Relaxed structures from a DFT study of Si on C's site near the interface of SiO2 on 4H-SiC(11-20)

They can include metastable forms and reference structures, such as a clean host or a free molecule. Learned potentials proposed many of the starting structures, and made any amorphous part.

A periodic cell (C79H4O57Si107, charge +2), relaxed in HSE06:
247
Lattice="10.6618 0 0 0 10.0772 0 0.455 0.5969 26.1351" pbc="T T T"
O 8.684 9.169 0.203
Si 7.578 0.248 0.288
C 2.658 2.022 0.54
Si 2.739 0.092 0.674
C 4.513 7.037 0.698
Si 6.274 7.713 0.703
C 6.131 9.523 0.724
C 8.03 1.992 0.843
Si 0.895 2.639 0.778
Si 6.289 2.722 0.808
C 0.893 4.49 0.838
C 6.327 4.586 0.774
Si 4.541 5.167 0.758
C 10.071 7.104 0.81
C 0.987 9.447 0.807
Si 9.877 5.264 0.868
Si 1.176 7.589 0.942
Si 5.39 0.11 2.21
Si 3.608 2.626 2.213
C 7.257 7.116 2.246
C 10.687 1.946 2.258
C 5.379 2.015 2.261
Si 8.948 2.638 2.321
C 3.65 4.502 2.264
C 8.981 4.539 2.332
Si 1.887 5.115 2.347
Si 7.222 5.203 2.323
Si 3.696 7.674 2.296
Si 9.054 7.687 2.297
C 3.602 9.577 2.256
Si 0.051 10.117 2.33
C 1.968 6.979 2.424
Si 2.754 0.111 3.802
C 2.739 2.002 3.763
C 8.079 1.999 3.827
Si 0.97 2.61 3.829
Si 6.282 2.632 3.814
C 0.98 4.494 3.848
C 6.323 4.527 3.818
Si 4.547 5.149 3.817
C 4.593 7.048 3.804
C 9.896 7.052 3.835
Si 6.356 7.687 3.813
C 0.979 9.54 3.833
C 6.319 9.571 3.78
Si 8.07 0.125 3.89
Si 9.878 5.147 3.863
Si 1.017 7.651 3.885
C 5.421 2.01 5.343
Si 3.645 2.631 5.33
C 3.661 4.518 5.341
C 7.231 7.048 5.341
Si 3.68 7.667 5.348
C 3.66 9.558 5.326
Si 5.435 10.195 5.35
C 10.751 1.994 5.351
Si 8.984 2.632 5.379
C 8.987 4.518 5.37
Si 1.889 5.14 5.382
Si 7.213 5.154 5.367
C 1.904 7.034 5.385
Si 8.998 7.66 5.377
C 8.992 9.55 5.353
Si 0.105 10.183 5.378
C 2.767 2.005 6.859
C 8.094 2.006 6.889
Si 0.995 2.629 6.901
Si 6.318 2.635 6.893
C 1 4.514 6.9
C 6.33 4.521 6.886
Si 4.557 5.152 6.888
Si 9.891 5.15 6.906
C 4.567 7.045 6.868
C 9.899 7.044 6.888
Si 1.012 7.666 6.913
Si 6.338 7.671 6.884
C 1.001 9.555 6.89
C 6.326 9.562 6.874
Si 2.777 10.189 6.882
Si 8.094 10.194 6.904
C 5.435 2.009 8.418
C 10.766 2.009 8.428
Si 3.66 2.632 8.408
Si 8.993 2.635 8.43
C 3.673 4.519 8.414
C 9.003 4.521 8.42
Si 1.901 5.151 8.438
Si 7.229 5.154 8.425
C 1.907 7.045 8.425
C 7.237 7.048 8.403
Si 3.68 7.67 8.41
Si 9.009 7.671 8.426
C 3.667 9.558 8.405
C 8.999 9.56 8.412
Si 5.439 10.193 8.421
Si 10.773 10.193 8.433
C 2.771 2.005 9.926
C 8.101 2.01 9.949
C 4.583 7.044 9.921
C 9.915 7.049 9.942
Si 6.355 7.675 9.942
C 6.333 9.564 9.943
Si 2.777 10.19 9.948
Si 1 2.636 9.976
Si 6.328 2.635 9.966
C 1.017 4.523 9.966
C 6.347 4.522 9.953
Si 4.574 5.151 9.955
Si 9.907 5.156 9.951
Si 1.022 7.676 9.961
C 1.001 9.566 9.956
Si 8.107 10.194 9.953
C 5.43 2.015 11.498
C 10.762 2.028 11.524
Si 3.658 2.63 11.458
Si 8.993 2.64 11.479
C 3.69 4.511 11.484
C 9.027 4.527 11.473
Si 1.926 5.159 11.502
Si 7.251 5.157 11.484
C 1.926 7.051 11.476
C 7.277 7.052 11.456
Si 3.698 7.662 11.452
Si 9.045 7.684 11.482
C 3.67 9.551 11.473
C 9.001 9.569 11.473
Si 5.432 10.201 11.479
Si 10.774 10.207 11.498
C 2.73 1.987 12.934
C 4.651 6.985 12.914
C 8.069 1.995 12.992
C 6.375 4.521 13.033
Si 4.596 5.11 13.029
Si 9.954 5.186 12.982
C 9.958 7.066 13.014
Si 1.075 7.696 13.025
Si 6.382 7.692 12.964
C 0.998 9.57 13.023
C 6.301 9.581 13.001
Si 2.763 10.185 13.006
Si 8.077 10.177 13.002
Si 6.32 2.638 13.051
Si 1.014 2.675 13.069
C 1.082 4.573 13.069
Si 8.972 2.687 14.416
Si 3.869 7.639 14.412
Si 3.565 2.549 14.458
C 9.042 4.566 14.48
Si 7.295 5.257 14.498
C 7.267 7.116 14.502
C 2.084 7.163 14.538
Si 9.024 7.657 14.535
C 3.72 9.481 14.493
C 8.985 9.511 14.479
Si 10.693 10.17 14.518
C 5.354 1.998 14.582
C 10.714 1.99 14.574
C 3.729 4.453 14.623
Si 1.995 5.284 14.619
Si 5.446 10.18 14.588
H 8.493 9.888 15.383
H 2.874 2.035 15.656
O 0.962 5.028 15.847
O 4.775 7.23 15.75
O 3.06 9.448 15.796
O 6.205 9.43 15.842
O 8.437 2.298 15.929
O 0.331 2.413 15.948
O 5.486 2.642 15.878
O 6.457 4.962 15.865
Si 10.017 5.274 15.918
O 9.696 6.879 15.862
Si 1.794 8.375 15.946
O 0.56 9.418 15.87
Si 5.021 4.23 16.003
Si 6.311 7.788 15.966
Si 9.674 2.771 16.88
O 9.597 4.374 17.217
O 1.733 7.575 17.34
O 6.998 7.479 17.416
O 4.484 4.553 17.484
O 9.668 1.961 18.242
Si 1.83 7.856 18.91
Si 7.294 8.065 18.895
O 8.731 8.821 18.998
Si 4.688 4.372 19.054
O 3.399 8.116 19.198
O 0.768 9.037 19.252
O 6.012 8.982 19.26
O 4.199 2.92 19.493
O 6.236 4.524 19.525
O 3.958 10.507 19.556
Si 9.369 2.132 19.795
O 3.824 5.454 19.85
O 1.466 6.583 19.856
Si 4.521 9.051 19.858
Si 9.989 9.254 19.937
O 7.841 2.582 20.076
O 7.382 6.944 20.067
Si 3.498 1.744 20.291
O 1.9 1.952 20.297
O 9.736 0.701 20.409
O 10.312 3.249 20.487
Si 6.984 3.768 20.729
Si 2.545 5.784 20.758
Si 1.085 3.025 21.163
O 1.864 4.427 21.312
O 10.066 8.455 21.355
O 4.597 8.727 21.449
O 7.885 4.914 21.6
Si 7.249 6.484 21.591
O 5.868 3.341 21.808
O 3.928 1.645 21.855
O 3.082 6.626 22.038
O 5.728 6.465 22.115
Si 4.445 7.427 22.395
O 8.34 2.688 22.644
O 8.114 7.374 22.608
Si 5.099 2.273 22.731
O 0.932 2.479 22.715
Si 9.174 8.575 22.673
O 8.396 9.996 22.669
O 6.214 1.193 23.208
Si 7.805 1.269 23.231
O 10.273 4.604 23.282
Si 8.673 4.137 23.411
Si 0.798 3.614 23.84
O 4.425 7.886 23.943
O 7.556 5.176 24.047
O 4.483 2.919 24.055
O 10.013 8.478 24.052
O 2.215 4.145 24.346
O 8.394 1.424 24.788
Si 3.585 3.66 25.144
Si 9.144 2.953 25.336
O 10.908 2.945 25.371
Si 3.945 8.321 25.413
Si 7.748 5.899 25.503
O 3.818 9.957 25.523
O 4.29 5.046 25.59
O 7.487 7.507 25.557
Si 10.262 8.919 25.569
O 0.836 10.025 25.617
H 6.149 2.851 25.675
O 9.338 5.51 25.745
O 2.438 7.725 25.718
H 1.866 5.486 26.098

A periodic cell (C79H4O57Si107), relaxed in HSE06:
247
Lattice="10.6618 0 0 0 10.0772 0 0.455 0.5969 26.1351" pbc="T T T"
C 8.037 2.103 0.288
Si 2.894 0.104 0.63
C 2.884 2.023 0.575
Si 1.076 2.584 0.728
Si 6.311 2.705 0.741
C 4.625 7.066 0.705
C 10.108 7.103 0.699
C 1.163 9.447 0.702
C 0.983 4.465 0.772
C 6.341 4.55 0.825
Si 4.599 5.162 0.752
Si 9.962 5.246 0.789
Si 6.437 7.599 0.801
Si 1.223 7.601 0.881
C 6.817 9.434 1.164
Si 8.595 9.56 2.033
Si 0.159 0.148 2.103
Si 9.011 2.593 2.082
C 0.151 2.014 2.214
Si 3.729 2.607 2.197
C 3.741 9.567 2.226
Si 5.548 0.098 2.344
C 5.508 1.989 2.283
C 3.705 4.498 2.258
C 9.038 4.502 2.276
Si 1.931 5.099 2.302
C 7.26 6.915 2.328
Si 9.066 7.448 2.266
Si 3.749 7.666 2.284
Si 7.241 5.085 2.355
C 2.007 6.973 2.383
C 2.8 1.996 3.744
C 0.978 9.548 3.729
Si 2.792 0.105 3.758
C 8.119 2.056 3.76
Si 1.017 2.611 3.782
Si 6.341 2.627 3.834
C 1.032 4.485 3.827
Si 4.576 5.142 3.813
Si 9.921 5.09 3.836
C 4.61 7.038 3.819
C 9.942 6.981 3.836
Si 1.034 7.65 3.826
Si 6.381 7.656 3.847
C 6.335 4.493 3.864
C 6.271 9.548 3.947
Si 7.999 0.18 4.006
C 0.123 2.001 5.322
Si 3.67 2.627 5.315
Si 9.012 2.642 5.318
C 3.678 4.517 5.34
Si 3.683 7.668 5.341
Si 9.023 7.66 5.348
C 3.625 9.555 5.342
Si 0.116 10.188 5.314
C 5.44 1.997 5.361
C 9.017 4.515 5.367
Si 1.906 5.146 5.354
Si 7.241 5.142 5.373
C 1.911 7.043 5.364
C 7.256 7.035 5.373
C 9.012 9.553 5.401
Si 5.393 10.183 5.413
C 2.777 2.01 6.854
C 8.113 2.007 6.86
Si 1.003 2.633 6.872
Si 6.334 2.633 6.888
C 1.014 4.521 6.887
C 6.344 4.521 6.898
Si 4.57 5.153 6.876
Si 9.906 5.158 6.889
C 4.575 7.048 6.87
C 9.908 7.05 6.887
Si 1.017 7.676 6.887
Si 6.349 7.674 6.892
C 0.992 9.565 6.869
C 6.328 9.561 6.918
Si 2.759 10.193 6.873
Si 8.11 10.19 6.916
C 5.441 2.016 8.425
C 10.772 2.018 8.417
Si 3.665 2.639 8.394
Si 8.999 2.643 8.405
C 3.679 4.527 8.409
C 9.011 4.53 8.414
Si 1.905 5.16 8.419
Si 7.237 5.161 8.423
C 1.909 7.057 8.416
C 7.242 7.053 8.418
Si 3.682 7.679 8.399
Si 9.014 7.68 8.418
C 3.663 9.568 8.406
C 8.998 9.567 8.437
Si 5.439 10.199 8.434
Si 10.769 10.202 8.412
C 2.769 2.017 9.921
C 8.102 2.024 9.943
Si 4.573 5.164 9.941
Si 9.906 5.167 9.94
C 4.581 7.057 9.919
C 9.914 7.061 9.944
Si 1.021 7.689 9.947
Si 6.354 7.687 9.943
C 0.997 9.581 9.95
Si 2.772 10.202 9.939
Si 0.998 2.648 9.963
Si 6.328 2.648 9.961
C 1.017 4.535 9.957
C 6.348 4.535 9.957
C 6.33 9.576 9.962
Si 8.105 10.206 9.957
Si 3.651 2.646 11.448
Si 3.693 7.679 11.442
C 5.426 2.033 11.501
C 10.756 2.046 11.525
Si 8.987 2.657 11.475
C 3.683 4.528 11.472
C 9.022 4.544 11.47
Si 1.918 5.175 11.488
Si 7.246 5.174 11.481
C 1.919 7.069 11.472
C 7.272 7.069 11.463
Si 9.041 7.701 11.477
C 3.662 9.569 11.472
C 8.994 9.587 11.482
Si 5.425 10.219 11.481
Si 10.766 10.224 11.49
C 2.716 2.006 12.925
C 4.643 7.007 12.908
C 8.065 2.019 13.003
C 6.366 4.544 13.031
Si 4.586 5.132 13.009
Si 9.94 5.204 12.977
C 9.947 7.085 13.015
Si 1.064 7.717 13.018
Si 6.374 7.714 12.966
C 0.985 9.593 13.022
C 6.292 9.604 13.006
Si 2.75 10.205 12.999
Si 8.069 10.2 13.006
Si 0.999 2.695 13.074
Si 6.313 2.662 13.051
C 1.068 4.593 13.058
Si 3.551 2.576 14.442
Si 8.959 2.711 14.441
Si 3.853 7.663 14.399
C 9.025 4.591 14.481
Si 7.276 5.283 14.502
C 7.253 7.143 14.511
C 2.071 7.186 14.532
Si 9.013 7.68 14.534
C 3.704 9.505 14.487
C 8.975 9.534 14.483
Si 10.683 10.194 14.522
C 5.337 2.028 14.578
C 10.701 2.015 14.604
C 3.709 4.479 14.584
Si 1.981 5.307 14.6
Si 5.428 10.21 14.583
H 8.486 9.907 15.39
H 2.854 2.074 15.642
O 4.754 7.259 15.736
O 0.95 5.041 15.826
O 3.045 9.468 15.79
O 6.186 9.466 15.834
O 5.448 2.684 15.872
O 6.422 4.992 15.86
Si 10.008 5.3 15.911
O 9.692 6.906 15.856
O 0.551 9.437 15.868
O 8.422 2.333 15.957
O 0.301 2.419 15.993
Si 4.973 4.277 15.977
Si 6.285 7.823 15.971
Si 1.782 8.391 15.951
Si 9.646 2.807 16.934
O 9.583 4.423 17.214
O 1.706 7.592 17.338
O 4.333 4.651 17.396
O 6.933 7.541 17.431
O 9.602 2.086 18.339
Si 1.782 7.872 18.921
Si 7.183 8.233 18.884
O 8.643 8.954 18.916
Si 4.581 4.345 18.952
O 5.882 9.176 19.137
O 4.114 2.842 19.233
O 3.362 8.11 19.188
O 0.689 9.038 19.228
O 6.158 4.46 19.279
O 3.688 10.493 19.657
Si 9.289 2.174 19.914
O 3.723 5.337 19.866
O 1.43 6.595 19.854
Si 4.436 9.107 19.855
Si 9.901 9.281 19.911
O 7.213 7.21 20.115
Si 3.325 1.85 20.197
O 1.746 2.151 20.172
O 7.752 2.568 20.205
O 9.694 0.714 20.435
Si 6.895 3.878 20.6
O 10.174 3.269 20.692
Si 2.48 5.783 20.788
Si 0.999 3.077 21.267
O 7.807 5.021 21.269
O 9.913 8.392 21.258
O 1.712 4.514 21.407
O 4.618 8.722 21.415
Si 7.221 6.494 21.555
O 5.73 3.596 21.676
O 3.722 1.968 21.756
O 3.075 6.667 22.01
O 5.713 6.452 22.134
O 6.129 1.205 22.415
Si 4.456 7.432 22.378
Si 5.057 2.41 22.515
O 1.025 2.364 22.731
O 8.126 7.224 22.67
Si 9.147 8.468 22.67
O 8.306 9.845 22.739
Si 7.457 1.006 23.29
O 8.361 2.348 23.465
O 4.481 7.907 23.917
O 10.194 8.31 23.897
O 4.677 2.86 24.012
O 10.217 3.982 24.042
Si 0.955 3.182 24.122
O 2.367 3.975 24.312
O 7.62 4.712 24.342
Si 8.746 3.505 24.57
O 6.893 0.782 24.776
Si 3.759 3.611 25.116
Si 4.062 8.328 25.407
Si 10.339 8.929 25.385
O 1.029 9.875 25.511
O 4.05 9.968 25.515
O 9.204 10.06 25.483
O 0.819 2.447 25.566
O 4.375 5.061 25.554
Si 7.772 5.81 25.551
O 7.529 7.437 25.571
O 9.363 5.554 25.737
O 2.577 7.712 25.719
H 5.902 2.862 25.781
Si 7.973 0.919 25.974
H 1.957 5.491 26.046

A periodic cell (C79H4O57Si107, charge -1, net moment 1 μB), relaxed in HSE06:
247
Lattice="10.6618 0 0 0 10.0772 0 0.455 0.5969 26.1351" pbc="T T T"
C 8.005 2.108 0.248
Si 2.875 0.091 0.647
C 2.87 2.012 0.583
Si 1.061 2.57 0.75
Si 6.293 2.697 0.734
C 4.578 7.034 0.709
C 10.088 7.098 0.698
C 1.158 9.442 0.742
C 0.964 4.457 0.779
C 6.321 4.543 0.828
Si 4.577 5.147 0.758
Si 9.938 5.243 0.797
Si 6.379 7.596 0.788
Si 1.198 7.599 0.885
C 6.646 9.397 1.099
Si 8.654 9.654 1.96
Si 8.994 2.548 2.064
Si 0.196 0.113 2.204
C 0.152 1.998 2.236
Si 3.723 2.594 2.205
Si 9.037 7.52 2.24
C 3.714 9.558 2.248
Si 5.521 0.076 2.326
C 5.5 1.978 2.285
C 3.689 4.484 2.266
C 9.027 4.482 2.275
Si 1.916 5.091 2.304
Si 7.239 5.086 2.348
C 7.245 6.919 2.311
Si 3.727 7.658 2.288
C 1.989 6.964 2.386
Si 2.809 0.096 3.787
C 2.8 1.989 3.759
C 8.115 2.054 3.77
Si 1.014 2.608 3.786
Si 6.343 2.619 3.828
C 1.023 4.484 3.835
Si 4.572 5.137 3.81
Si 9.909 5.098 3.821
C 4.603 7.033 3.82
C 9.926 6.997 3.817
Si 1.031 7.649 3.834
Si 6.379 7.659 3.828
C 1.042 9.537 3.797
C 6.331 4.489 3.862
C 6.278 9.544 3.935
Si 8.022 0.169 3.954
C 0.122 1.996 5.332
Si 3.674 2.622 5.316
Si 9.01 2.64 5.311
C 3.678 4.512 5.346
Si 3.687 7.666 5.341
Si 9.021 7.662 5.334
Si 0.124 10.18 5.321
C 5.444 1.994 5.366
C 9.017 4.517 5.365
Si 1.906 5.141 5.354
Si 7.24 5.141 5.363
C 1.914 7.035 5.373
C 7.253 7.033 5.366
C 3.656 9.551 5.365
C 9.012 9.551 5.392
Si 5.416 10.178 5.408
C 2.78 2.007 6.862
C 8.118 2.006 6.866
Si 1.005 2.628 6.871
Si 6.34 2.629 6.883
C 1.015 4.517 6.892
C 6.347 4.518 6.899
Si 4.573 5.15 6.873
Si 9.906 5.157 6.88
C 4.58 7.044 6.875
C 9.91 7.049 6.884
Si 1.02 7.673 6.885
Si 6.355 7.672 6.883
C 1 9.562 6.885
C 6.342 9.558 6.923
Si 2.77 10.189 6.875
Si 8.12 10.188 6.902
C 5.446 2.014 8.428
C 10.776 2.015 8.425
Si 3.669 2.635 8.393
Si 9.002 2.64 8.401
C 3.682 4.524 8.412
C 9.015 4.528 8.415
Si 1.908 5.157 8.416
Si 7.241 5.158 8.417
C 1.913 7.053 8.421
C 7.247 7.051 8.418
Si 3.688 7.676 8.396
Si 9.019 7.679 8.41
C 3.671 9.565 8.415
C 9.005 9.566 8.437
Si 5.448 10.196 8.429
Si 10.776 10.198 8.414
C 2.774 2.015 9.925
C 8.107 2.022 9.946
Si 4.577 5.161 9.938
Si 9.91 5.165 9.935
C 4.586 7.054 9.923
C 9.919 7.059 9.944
Si 1.026 7.687 9.945
Si 6.36 7.685 9.938
Si 2.779 10.199 9.939
Si 1.002 2.646 9.962
Si 6.332 2.645 9.958
C 1.021 4.533 9.96
C 6.352 4.533 9.958
C 1.003 9.579 9.958
C 6.336 9.574 9.964
Si 8.111 10.204 9.951
Si 3.655 2.644 11.447
Si 3.698 7.677 11.441
C 5.43 2.031 11.504
C 10.76 2.044 11.529
Si 8.991 2.655 11.473
C 3.688 4.526 11.474
C 9.027 4.543 11.47
Si 1.923 5.173 11.486
Si 7.251 5.172 11.477
C 1.925 7.067 11.475
C 7.277 7.068 11.465
Si 9.046 7.699 11.473
C 3.668 9.567 11.477
C 8.999 9.585 11.484
Si 5.431 10.216 11.479
Si 10.772 10.222 11.49
C 2.72 2.005 12.928
C 4.648 7.005 12.91
C 8.07 2.018 13.005
Si 6.317 2.66 13.049
C 6.371 4.542 13.031
Si 4.591 5.13 13.007
Si 9.945 5.203 12.974
C 9.952 7.084 13.015
Si 1.069 7.715 13.018
Si 6.38 7.712 12.964
C 0.99 9.591 13.025
C 6.297 9.603 13.008
Si 2.755 10.203 12.999
Si 8.075 10.198 13.004
Si 1.003 2.693 13.074
C 1.073 4.591 13.06
Si 3.556 2.575 14.442
Si 8.963 2.711 14.44
Si 3.858 7.662 14.4
C 9.03 4.591 14.48
Si 7.28 5.282 14.5
C 7.258 7.142 14.512
C 2.076 7.185 14.534
Si 9.017 7.679 14.531
C 3.709 9.504 14.489
C 8.98 9.533 14.484
Si 10.688 10.192 14.522
C 5.342 2.027 14.578
C 10.705 2.014 14.606
C 3.714 4.477 14.584
Si 1.986 5.305 14.598
Si 5.433 10.208 14.581
H 8.491 9.904 15.391
H 2.862 2.075 15.645
O 4.759 7.26 15.738
O 0.955 5.04 15.826
O 3.05 9.466 15.793
O 6.19 9.466 15.835
O 5.453 2.683 15.873
O 6.427 4.991 15.859
Si 10.012 5.3 15.908
O 9.697 6.905 15.855
O 0.556 9.438 15.87
O 8.424 2.335 15.957
O 0.303 2.418 15.996
Si 4.977 4.276 15.977
Si 6.29 7.823 15.972
Si 1.786 8.389 15.952
Si 9.647 2.809 16.936
O 9.586 4.425 17.212
O 1.704 7.591 17.339
O 4.336 4.65 17.394
O 6.937 7.542 17.433
O 9.598 2.092 18.34
Si 1.774 7.875 18.923
Si 7.18 8.232 18.891
O 8.637 8.96 18.921
Si 4.575 4.349 18.954
O 5.875 9.17 19.137
O 4.085 2.855 19.233
O 3.352 8.12 19.189
O 0.679 9.039 19.223
O 6.153 4.454 19.278
O 3.694 10.502 19.645
Si 9.286 2.182 19.919
O 3.722 5.356 19.854
O 1.425 6.596 19.852
Si 4.429 9.111 19.86
Si 9.895 9.285 19.919
O 7.211 7.205 20.116
Si 3.316 1.849 20.204
O 1.735 2.135 20.185
O 7.749 2.578 20.2
O 9.695 0.722 20.431
Si 6.886 3.88 20.609
O 10.176 3.278 20.686
Si 2.479 5.784 20.786
Si 0.994 3.073 21.279
O 7.797 5.025 21.271
O 9.915 8.398 21.262
O 1.722 4.506 21.392
O 4.604 8.727 21.417
Si 7.22 6.502 21.566
O 5.711 3.599 21.671
O 3.721 1.96 21.756
O 3.071 6.669 22.005
O 5.709 6.465 22.134
O 6.136 1.211 22.393
Si 4.447 7.438 22.389
Si 5.057 2.404 22.521
O 1.011 2.37 22.741
O 8.131 7.234 22.666
Si 9.153 8.483 22.684
O 8.296 9.853 22.713
Si 7.465 1.025 23.286
O 8.365 2.377 23.408
O 4.458 7.907 23.922
O 10.217 8.313 23.89
O 4.66 2.856 24.007
O 10.202 3.99 24.044
Si 0.936 3.189 24.14
O 2.358 3.967 24.311
O 7.603 4.728 24.32
Si 8.718 3.508 24.559
O 6.882 0.857 24.76
Si 3.745 3.596 25.128
Si 4.032 8.32 25.42
Si 10.299 8.932 25.398
O 9.097 9.993 25.37
O 4.033 9.959 25.524
O 0.801 2.453 25.577
O 4.354 5.05 25.555
Si 7.746 5.806 25.551
O 7.476 7.423 25.557
O 0.951 9.918 25.578
O 9.337 5.557 25.741
O 2.535 7.72 25.703
H 5.852 2.875 25.794
Si 7.947 0.888 26.003
H 1.941 5.48 26.054

A periodic cell (C79H4O57Si107, charge -2), relaxed in HSE06:
247
Lattice="10.6618 0 0 0 10.0772 0 0.455 0.5969 26.1351" pbc="T T T"
C 8.013 2.116 0.26
Si 2.88 0.074 0.645
C 2.874 1.999 0.589
Si 6.295 2.684 0.734
C 4.515 6.99 0.716
C 10.084 7.09 0.706
Si 6.29 7.618 0.745
Si 1.071 2.567 0.761
C 0.957 4.453 0.78
C 6.306 4.534 0.839
Si 4.559 5.128 0.768
Si 9.927 5.245 0.802
C 1.167 9.438 0.758
Si 1.185 7.596 0.889
C 6.297 9.38 0.918
Si 8.821 9.727 1.94
Si 8.997 2.549 2.052
Si 3.727 2.581 2.211
Si 9.021 7.566 2.22
Si 0.274 0.115 2.261
C 0.172 2.008 2.253
C 5.495 1.968 2.288
C 3.675 4.468 2.279
C 9.026 4.486 2.28
Si 1.907 5.087 2.307
Si 7.239 5.106 2.335
C 7.235 6.946 2.274
Si 3.705 7.653 2.29
C 3.664 9.546 2.276
Si 5.474 10.127 2.273
C 1.972 6.957 2.395
Si 2.812 0.09 3.811
C 2.802 1.985 3.774
C 8.118 2.059 3.768
Si 1.02 2.615 3.794
Si 6.345 2.617 3.813
C 1.019 4.49 3.847
Si 4.572 5.136 3.805
Si 9.902 5.108 3.815
C 4.6 7.032 3.818
C 9.912 7.006 3.811
Si 1.022 7.648 3.839
Si 6.378 7.672 3.795
Si 8.038 0.166 3.904
C 6.331 4.494 3.856
C 1.067 9.533 3.85
C 6.288 9.55 3.904
C 0.122 1.999 5.341
Si 3.681 2.622 5.314
Si 9.009 2.642 5.302
Si 3.692 7.667 5.335
Si 9.016 7.669 5.323
Si 0.119 10.181 5.33
C 5.451 1.997 5.366
C 3.68 4.513 5.35
C 9.015 4.52 5.367
Si 1.908 5.144 5.353
Si 7.238 5.147 5.351
C 1.916 7.035 5.379
C 7.248 7.038 5.354
C 3.677 9.55 5.378
C 9.007 9.557 5.387
Si 5.436 10.178 5.385
C 2.783 2.008 6.866
C 8.121 2.009 6.868
Si 1.007 2.63 6.869
Si 6.344 2.631 6.875
C 1.016 4.519 6.897
C 6.35 4.521 6.898
Si 4.576 5.152 6.869
Si 9.907 5.16 6.873
C 4.583 7.044 6.878
C 9.911 7.053 6.882
Si 1.021 7.676 6.882
Si 6.358 7.675 6.869
C 1.006 9.564 6.895
C 6.348 9.56 6.919
Si 2.779 10.189 6.874
Si 8.123 10.19 6.891
C 5.449 2.016 8.428
C 10.779 2.018 8.43
Si 3.673 2.637 8.389
Si 9.005 2.642 8.396
C 3.685 4.526 8.415
C 9.018 4.531 8.416
Si 1.911 5.159 8.412
Si 7.244 5.161 8.409
C 1.917 7.055 8.424
C 7.25 7.054 8.414
Si 3.691 7.678 8.392
Si 9.022 7.683 8.402
C 3.676 9.566 8.421
C 9.009 9.57 8.437
Si 5.453 10.198 8.42
Si 10.78 10.2 8.415
C 2.778 2.017 9.928
C 8.111 2.025 9.947
Si 4.581 5.163 9.935
Si 9.913 5.168 9.93
C 4.59 7.056 9.924
C 9.923 7.062 9.944
Si 1.03 7.689 9.942
Si 6.365 7.687 9.931
Si 2.783 10.201 9.938
Si 8.116 10.206 9.945
Si 1.006 2.648 9.96
Si 6.336 2.647 9.952
C 1.025 4.536 9.963
C 6.356 4.536 9.957
C 1.008 9.581 9.963
C 6.341 9.576 9.962
Si 3.659 2.646 11.445
Si 3.703 7.679 11.438
C 5.435 2.033 11.503
C 10.764 2.046 11.532
Si 8.995 2.657 11.469
C 3.692 4.528 11.476
C 9.031 4.545 11.47
Si 1.927 5.175 11.483
Si 7.255 5.174 11.472
C 1.93 7.069 11.476
C 7.282 7.07 11.463
Si 9.051 7.702 11.468
C 3.673 9.569 11.48
C 9.003 9.588 11.483
Si 5.436 10.218 11.474
Si 10.776 10.224 11.489
C 2.724 2.007 12.929
C 4.653 7.007 12.911
C 8.074 2.02 13.005
Si 6.322 2.662 13.045
C 6.376 4.544 13.031
Si 4.596 5.132 13.006
Si 9.949 5.205 12.97
C 9.957 7.086 13.014
Si 1.075 7.717 13.016
Si 6.385 7.714 12.961
C 0.996 9.593 13.027
C 6.302 9.604 13.006
Si 2.761 10.205 12.998
Si 8.08 10.2 13.001
Si 1.008 2.696 13.072
C 1.078 4.594 13.061
Si 3.561 2.578 14.441
Si 8.968 2.713 14.437
Si 3.865 7.664 14.399
C 9.035 4.593 14.478
Si 7.284 5.284 14.497
C 7.263 7.145 14.511
C 2.082 7.187 14.534
Si 9.023 7.681 14.528
C 3.714 9.506 14.488
C 8.985 9.535 14.483
Si 10.693 10.194 14.521
C 5.347 2.029 14.575
C 10.709 2.017 14.606
C 3.72 4.479 14.587
Si 1.992 5.307 14.597
Si 5.439 10.21 14.577
H 8.496 9.906 15.39
H 2.871 2.078 15.646
O 4.767 7.265 15.74
O 0.96 5.043 15.826
O 3.056 9.469 15.793
O 6.196 9.47 15.833
O 5.464 2.682 15.87
O 6.433 4.993 15.858
Si 10.017 5.302 15.905
O 9.703 6.908 15.852
O 0.562 9.44 15.87
O 8.429 2.338 15.955
O 0.307 2.421 15.995
Si 4.985 4.274 15.98
Si 6.299 7.828 15.973
Si 1.792 8.391 15.953
Si 9.652 2.812 16.936
O 9.59 4.429 17.209
O 1.714 7.592 17.337
O 4.35 4.637 17.401
O 6.95 7.55 17.432
O 9.604 2.094 18.337
Si 1.782 7.871 18.924
Si 7.191 8.231 18.898
O 8.646 8.963 18.928
Si 4.591 4.341 18.965
O 5.882 9.164 19.137
O 4.1 2.849 19.248
O 3.36 8.114 19.188
O 0.687 9.034 19.217
O 6.167 4.454 19.285
O 3.701 10.496 19.626
O 3.73 5.356 19.846
O 1.433 6.587 19.844
Si 9.302 2.188 19.922
Si 4.436 9.109 19.864
Si 9.907 9.285 19.93
O 7.224 7.198 20.113
Si 3.342 1.837 20.223
O 1.761 2.126 20.214
O 7.767 2.589 20.195
O 9.718 0.727 20.423
Si 6.898 3.883 20.625
O 10.203 3.287 20.669
Si 2.49 5.782 20.784
Si 1.007 3.072 21.294
O 7.806 5.032 21.28
O 9.938 8.401 21.268
O 1.739 4.505 21.391
O 4.606 8.731 21.42
Si 7.236 6.512 21.577
O 5.715 3.594 21.67
O 3.772 1.911 21.765
O 3.08 6.674 21.991
O 5.718 6.476 22.128
O 6.21 1.224 22.41
Si 4.452 7.441 22.397
Si 5.101 2.382 22.54
O 8.146 7.258 22.662
Si 9.182 8.5 22.704
O 8.346 9.879 22.704
O 1.005 2.381 22.755
Si 7.548 1.065 23.318
O 8.46 2.417 23.356
O 4.441 7.889 23.927
O 10.261 8.304 23.89
O 4.669 2.843 24.008
O 10.226 4.029 24.083
Si 0.941 3.201 24.162
O 2.376 3.953 24.312
O 7.603 4.722 24.318
Si 8.732 3.51 24.574
O 6.979 0.996 24.782
Si 3.759 3.575 25.139
O 9.002 9.875 25.33
Si 4.001 8.304 25.427
Si 10.276 8.917 25.418
O 7.395 7.401 25.529
O 3.984 9.94 25.496
O 0.81 2.453 25.588
O 4.351 5.034 25.557
Si 7.713 5.801 25.555
O 0.887 9.95 25.633
O 2.492 7.716 25.687
H 5.84 2.895 25.797
O 9.309 5.58 25.757
Si 7.97 0.822 26.127
H 1.937 5.481 26.059
